Relaxed structures from a DFT study of NMe3 adsorbed on bare Cu(111)

They can include metastable forms and reference structures, such as a clean host or a free molecule. Learned potentials proposed many of the starting structures, and made any amorphous part.

A slab (C3Cu64H9N), relaxed in r2SCAN+rVV10 with the first 32 atoms held:
77
Lattice="10.07 0 0 -5.035 8.7209 0 0 0 27" pbc="T T F"
Cu 0 1.454 5
Cu 2.518 1.454 5
Cu 5.035 1.454 5
Cu 7.553 1.454 5
Cu -1.259 3.634 5
Cu 1.259 3.634 5
Cu 3.776 3.634 5
Cu 6.294 3.634 5
Cu -2.518 5.814 5
Cu 0 5.814 5
Cu 2.518 5.814 5
Cu 5.035 5.814 5
Cu -3.776 7.994 5
Cu -1.259 7.994 5
Cu 1.259 7.994 5
Cu 3.776 7.994 5
Cu 1.259 0.727 7.056
Cu 3.776 0.727 7.056
Cu 6.294 0.727 7.056
Cu 8.811 0.727 7.056
Cu 0 2.907 7.056
Cu 2.518 2.907 7.056
Cu 5.035 2.907 7.056
Cu 7.553 2.907 7.056
Cu -1.259 5.087 7.056
Cu 1.259 5.087 7.056
Cu 3.776 5.087 7.056
Cu 6.294 5.087 7.056
Cu -2.518 7.267 7.056
Cu 0 7.267 7.056
Cu 2.518 7.267 7.056
Cu 5.035 7.267 7.056
Cu 2.5 0.01 9.134
Cu 4.978 0.011 9.132
Cu 7.516 0.023 9.089
Cu 10.034 0.024 9.087
Cu 1.22 2.2 9.088
Cu 3.739 2.203 9.089
Cu 6.26 2.201 9.09
Cu 8.774 2.202 9.089
Cu -0.038 4.38 9.088
Cu 2.481 4.381 9.096
Cu 4.998 4.382 9.099
Cu 7.518 4.38 9.09
Cu -1.297 6.585 9.132
Cu 1.224 6.561 9.087
Cu 3.74 6.562 9.096
Cu 6.255 6.561 9.089
Cu -0.049 1.482 11.119
Cu 2.466 1.505 11.102
Cu 4.994 1.504 11.1
Cu 7.51 1.481 11.12
Cu -1.304 3.657 11.121
Cu 1.211 3.66 11.13
Cu 3.729 3.666 11.133
Cu 6.248 3.66 11.132
Cu -2.582 5.825 11.101
Cu -0.028 5.824 11.101
Cu 2.476 5.838 11.13
Cu 4.984 5.839 11.133
Cu -3.847 8.014 11.102
Cu 1.236 8.013 11.101
Cu 3.73 8.022 11.13
Cu -1.303 8.02 11.341
N -1.304 8.023 13.529
H 5.057 0.933 13.686
H 2.649 1.105 13.679
H -0.555 6.06 13.692
H -2.325 6.185 13.681
H 0.797 8.058 13.684
H -3.38 8.356 13.686
C 2.588 0.076 14.042
C -1.404 6.648 14.045
C -0.064 8.626 14.044
H 2.592 0.08 15.142
H -1.411 6.652 15.144
H -0.066 8.623 15.143

A slab (C3Cu64H9N), relaxed in r2SCAN+rVV10 with the first 32 atoms held:
77
Lattice="10.07 0 0 -5.035 8.7209 0 0 0 27" pbc="T T F"
Cu 0 1.454 5
Cu 2.518 1.454 5
Cu 5.035 1.454 5
Cu 7.553 1.454 5
Cu -1.259 3.634 5
Cu 1.259 3.634 5
Cu 3.776 3.634 5
Cu 6.294 3.634 5
Cu -2.518 5.814 5
Cu 0 5.814 5
Cu 2.518 5.814 5
Cu 5.035 5.814 5
Cu -3.776 7.994 5
Cu -1.259 7.994 5
Cu 1.259 7.994 5
Cu 3.776 7.994 5
Cu 1.259 0.727 7.056
Cu 3.776 0.727 7.056
Cu 6.294 0.727 7.056
Cu 8.811 0.727 7.056
Cu 0 2.907 7.056
Cu 2.518 2.907 7.056
Cu 5.035 2.907 7.056
Cu 7.553 2.907 7.056
Cu -1.259 5.087 7.056
Cu 1.259 5.087 7.056
Cu 3.776 5.087 7.056
Cu 6.294 5.087 7.056
Cu -2.518 7.267 7.056
Cu 0 7.267 7.056
Cu 2.518 7.267 7.056
Cu 5.035 7.267 7.056
Cu 2.481 0.024 9.088
Cu 5.018 0.01 9.134
Cu 7.496 0.011 9.132
Cu 10.034 0.023 9.089
Cu 1.222 2.201 9.089
Cu 3.738 2.2 9.088
Cu 6.257 2.203 9.089
Cu 8.777 2.2 9.09
Cu -0.035 4.38 9.09
Cu 2.48 4.38 9.088
Cu 4.998 4.381 9.096
Cu 7.516 4.382 9.099
Cu -1.297 6.561 9.089
Cu 1.221 6.584 9.132
Cu 3.742 6.56 9.088
Cu 6.257 6.562 9.096
Cu -0.042 1.481 11.121
Cu 2.469 1.481 11.119
Cu 4.984 1.505 11.102
Cu 7.513 1.503 11.101
Cu -1.304 3.66 11.132
Cu 1.214 3.657 11.121
Cu 3.729 3.659 11.13
Cu 6.247 3.666 11.133
Cu -2.569 5.839 11.133
Cu -0.064 5.825 11.1
Cu 2.489 5.823 11.101
Cu 4.994 5.837 11.13
Cu -3.821 8.022 11.13
Cu -1.329 8.014 11.103
Cu 3.754 8.013 11.1
Cu 1.215 8.02 11.342
N 1.218 8.021 13.528
H 7.632 0.886 13.689
H 5.231 1.138 13.676
H 1.903 6.034 13.693
H 0.137 6.216 13.675
H 3.32 7.986 13.677
H -0.845 8.422 13.691
C 5.138 0.113 14.042
C 1.071 6.649 14.043
C 2.479 8.58 14.042
H 5.146 0.119 15.142
H 1.06 6.653 15.142
H 2.48 8.573 15.142

A slab (C3Cu64H9N), relaxed in r2SCAN+rVV10 with the first 32 atoms held:
77
Lattice="10.07 0 0 -5.035 8.7209 0 0 0 27" pbc="T T F"
Cu 0 1.454 5
Cu 2.518 1.454 5
Cu 5.035 1.454 5
Cu 7.553 1.454 5
Cu -1.259 3.634 5
Cu 1.259 3.634 5
Cu 3.776 3.634 5
Cu 6.294 3.634 5
Cu -2.518 5.814 5
Cu 0 5.814 5
Cu 2.518 5.814 5
Cu 5.035 5.814 5
Cu -3.776 7.994 5
Cu -1.259 7.994 5
Cu 1.259 7.994 5
Cu 3.776 7.994 5
Cu 1.259 0.727 7.056
Cu 3.776 0.727 7.056
Cu 6.294 0.727 7.056
Cu 8.811 0.727 7.056
Cu 0 2.907 7.056
Cu 2.518 2.907 7.056
Cu 5.035 2.907 7.056
Cu 7.553 2.907 7.056
Cu -1.259 5.087 7.056
Cu 1.259 5.087 7.056
Cu 3.776 5.087 7.056
Cu 6.294 5.087 7.056
Cu -2.518 7.267 7.056
Cu 0 7.267 7.056
Cu 2.518 7.267 7.056
Cu 5.035 7.267 7.056
Cu 2.48 0.023 9.089
Cu 5.001 0.02 9.09
Cu 7.516 0.021 9.089
Cu 10.031 0.02 9.087
Cu 1.222 2.201 9.096
Cu 3.739 2.201 9.099
Cu 6.259 2.2 9.09
Cu 8.773 2.2 9.089
Cu -0.034 4.38 9.088
Cu 2.481 4.382 9.096
Cu 4.997 4.381 9.089
Cu 7.514 4.404 9.133
Cu -1.316 6.551 9.133
Cu 1.223 6.564 9.088
Cu 3.74 6.564 9.088
Cu 6.276 6.551 9.134
Cu -0.047 1.479 11.13
Cu 2.47 1.485 11.133
Cu 4.99 1.48 11.132
Cu 7.507 1.477 11.121
Cu -1.286 3.644 11.101
Cu 6.23 3.644 11.101
Cu 1.217 3.658 11.13
Cu 3.725 3.659 11.134
Cu -0.022 5.834 11.101
Cu 2.471 5.842 11.13
Cu 4.965 5.833 11.102
Cu -3.828 8.046 11.103
Cu -1.3 8.044 11.101
Cu 1.216 8.022 11.121
Cu 3.728 8.023 11.119
Cu -2.562 5.84 11.342
N -2.564 5.841 13.53
H 6.747 3.881 13.688
H -1.552 3.999 13.687
H 5.404 5.887 13.68
H -0.487 6.163 13.693
H -3.882 7.479 13.687
H -1.474 7.638 13.681
C -2.472 4.466 14.046
C 6.267 6.449 14.043
C -1.419 6.61 14.045
H -2.471 4.469 15.145
H 6.266 6.445 15.143
H -1.426 6.615 15.145

A slab (C3Cu64H9N), relaxed in r2SCAN+rVV10 with the first 32 atoms held:
77
Lattice="10.07 0 0 -5.035 8.7209 0 0 0 27" pbc="T T F"
Cu 0 1.454 5
Cu 2.518 1.454 5
Cu 5.035 1.454 5
Cu 7.553 1.454 5
Cu -1.259 3.634 5
Cu 1.259 3.634 5
Cu 3.776 3.634 5
Cu 6.294 3.634 5
Cu -2.518 5.814 5
Cu 0 5.814 5
Cu 2.518 5.814 5
Cu 5.035 5.814 5
Cu -3.776 7.994 5
Cu -1.259 7.994 5
Cu 1.259 7.994 5
Cu 3.776 7.994 5
Cu 1.259 0.727 7.056
Cu 3.776 0.727 7.056
Cu 6.294 0.727 7.056
Cu 8.811 0.727 7.056
Cu 0 2.907 7.056
Cu 2.518 2.907 7.056
Cu 5.035 2.907 7.056
Cu 7.553 2.907 7.056
Cu -1.259 5.087 7.056
Cu 1.259 5.087 7.056
Cu 3.776 5.087 7.056
Cu 6.294 5.087 7.056
Cu -2.518 7.267 7.056
Cu 0 7.267 7.056
Cu 2.518 7.267 7.056
Cu 5.035 7.267 7.056
Cu 2.478 0.021 9.094
Cu 4.996 0.022 9.098
Cu 7.515 0.02 9.095
Cu 10.031 0.019 9.093
Cu 1.22 2.203 9.1
Cu 3.738 2.201 9.097
Cu 6.255 2.202 9.098
Cu 8.773 2.203 9.1
Cu -0.039 4.382 9.106
Cu 2.477 4.381 9.1
Cu 4.996 4.383 9.093
Cu 7.515 4.381 9.1
Cu -1.296 6.561 9.1
Cu 1.218 6.561 9.1
Cu 3.739 6.563 9.094
Cu 6.253 6.563 9.093
Cu -0.049 1.471 11.119
Cu 2.472 1.476 11.125
Cu 4.985 1.481 11.133
Cu 7.499 1.476 11.125
Cu -1.315 3.657 11.137
Cu 1.214 3.658 11.139
Cu 3.732 3.66 11.126
Cu 6.237 3.66 11.125
Cu -2.576 5.846 11.118
Cu -0.05 5.847 11.138
Cu 2.476 5.845 11.121
Cu 4.986 5.841 11.129
Cu -3.826 8.021 11.129
Cu -1.31 8.028 11.126
Cu 1.211 8.026 11.127
Cu 3.728 8.02 11.131
H -1.39 3.627 13.261
H 1.175 3.648 13.267
H -0.123 5.857 13.269
C -1.305 3.675 14.383
C 1.086 3.694 14.389
C -0.126 5.755 14.391
H -1.29 2.647 14.745
H -2.196 4.186 14.747
H 1.086 2.666 14.75
H 1.967 4.22 14.756
N -0.116 4.374 14.781
H -1.024 6.255 14.753
H 0.762 6.269 14.759

A slab (C3Cu64H9N), relaxed in rev-vdW-DF2 with the first 32 atoms held:
77
Lattice="10.204 0 0 -5.102 8.8369 0 0 0 27.3591" pbc="T T F"
Cu 0 1.473 5.066
Cu 2.551 1.473 5.066
Cu 5.102 1.473 5.066
Cu 7.653 1.473 5.066
Cu -1.276 3.682 5.066
Cu 1.276 3.682 5.066
Cu 3.826 3.682 5.066
Cu 6.378 3.682 5.066
Cu -2.551 5.891 5.066
Cu 0 5.891 5.066
Cu 2.551 5.891 5.066
Cu 5.102 5.891 5.066
Cu -3.826 8.1 5.066
Cu -1.276 8.1 5.066
Cu 1.276 8.1 5.066
Cu 3.826 8.1 5.066
Cu 1.276 0.737 7.15
Cu 3.826 0.737 7.15
Cu 6.378 0.737 7.15
Cu 8.928 0.737 7.15
Cu 0 2.946 7.15
Cu 2.551 2.946 7.15
Cu 5.102 2.946 7.15
Cu 7.653 2.946 7.15
Cu -1.276 5.155 7.15
Cu 1.276 5.155 7.15
Cu 3.826 5.155 7.15
Cu 6.378 5.155 7.15
Cu -2.551 7.364 7.15
Cu 0 7.364 7.15
Cu 2.552 7.364 7.15
Cu 5.102 7.364 7.15
Cu 2.517 0.021 9.206
Cu 5.071 0.018 9.208
Cu 7.62 0.019 9.209
Cu 10.168 0.018 9.206
Cu 1.242 2.228 9.215
Cu 3.793 2.229 9.217
Cu 6.346 2.227 9.208
Cu 8.894 2.227 9.207
Cu -0.031 4.437 9.205
Cu 2.518 4.438 9.215
Cu 5.067 4.437 9.206
Cu 1.242 6.649 9.206
Cu 3.793 6.649 9.206
Cu 7.618 4.462 9.252
Cu -1.331 6.636 9.252
Cu 6.364 6.635 9.253
Cu -1.298 3.689 11.245
Cu 6.321 3.69 11.247
Cu -0.018 5.908 11.247
Cu 5.039 5.906 11.247
Cu -3.872 8.147 11.248
Cu -1.312 8.146 11.245
Cu -0.042 1.495 11.279
Cu 2.509 1.501 11.282
Cu 5.063 1.496 11.28
Cu 7.613 1.493 11.27
Cu 1.239 3.703 11.279
Cu 3.781 3.704 11.282
Cu 2.51 5.916 11.279
Cu 1.238 8.124 11.27
Cu 3.784 8.125 11.268
Cu -2.59 5.914 11.509
N -2.592 5.914 13.745
H 6.855 3.942 13.892
H -1.567 4.067 13.891
H 5.5 5.952 13.886
H -0.505 6.242 13.897
H -3.92 7.557 13.892
H -1.503 7.724 13.887
C -2.495 4.533 14.255
C 6.367 6.521 14.253
C -1.444 6.689 14.255
H -2.494 4.529 15.363
H 6.36 6.52 15.361
H -1.444 6.696 15.363

A slab (C3Cu64H9N), relaxed in vdW-DF2 with the first 32 atoms held:
77
Lattice="10.6168 0 0 -5.3084 9.1944 0 0 0 28.4661" pbc="T T F"
Cu 0 1.533 5.271
Cu 2.655 1.533 5.271
Cu 5.308 1.533 5.271
Cu 7.963 1.533 5.271
Cu -1.327 3.831 5.271
Cu 1.327 3.831 5.271
Cu 3.981 3.831 5.271
Cu 6.636 3.831 5.271
Cu -2.655 6.13 5.271
Cu 0 6.13 5.271
Cu 2.655 6.13 5.271
Cu 5.308 6.13 5.271
Cu -3.981 8.428 5.271
Cu -1.327 8.428 5.271
Cu 1.327 8.428 5.271
Cu 3.981 8.428 5.271
Cu 1.327 0.766 7.439
Cu 3.981 0.766 7.439
Cu 6.636 0.766 7.439
Cu 9.289 0.766 7.439
Cu 0 3.065 7.439
Cu 2.655 3.065 7.439
Cu 5.308 3.065 7.439
Cu 7.963 3.065 7.439
Cu -1.327 5.363 7.439
Cu 1.327 5.363 7.439
Cu 3.981 5.363 7.439
Cu 6.636 5.363 7.439
Cu -2.655 7.662 7.439
Cu 0 7.662 7.439
Cu 2.655 7.662 7.439
Cu 5.308 7.662 7.439
Cu 2.632 0.014 9.576
Cu 5.288 0.011 9.578
Cu 7.94 0.013 9.582
Cu 10.591 0.012 9.576
Cu 1.303 2.312 9.586
Cu 3.958 2.313 9.588
Cu 6.615 2.31 9.578
Cu 9.265 2.311 9.577
Cu -2.678 4.639 9.63
Cu -0.022 4.609 9.575
Cu 2.63 4.611 9.586
Cu 5.284 4.61 9.576
Cu -1.375 6.896 9.63
Cu 1.304 6.911 9.576
Cu 3.958 6.912 9.576
Cu 6.634 6.896 9.627
Cu -0.025 1.545 11.744
Cu 5.287 1.545 11.743
Cu 7.94 1.543 11.736
Cu 2.63 1.551 11.745
Cu -1.333 3.827 11.709
Cu 1.308 3.841 11.744
Cu 3.953 3.843 11.745
Cu 6.594 3.829 11.706
Cu 0.001 6.134 11.706
Cu 2.632 6.145 11.744
Cu 5.262 6.136 11.71
Cu 1.307 8.442 11.736
Cu 3.957 8.443 11.734
Cu -4.009 8.467 11.706
Cu -1.344 8.464 11.71
Cu -2.676 6.142 12.008
N -2.678 6.143 14.443
H -1.967 4.15 14.581
H 6.885 4.307 14.573
H -0.56 6.148 14.576
H 5.857 6.525 14.578
H -1.306 7.756 14.58
H -3.74 7.975 14.573
C 7.812 4.746 14.944
C -1.404 6.733 14.945
C -3.825 6.952 14.943
H 7.805 4.724 16.044
H -1.383 6.74 16.045
H -3.843 6.968 16.043
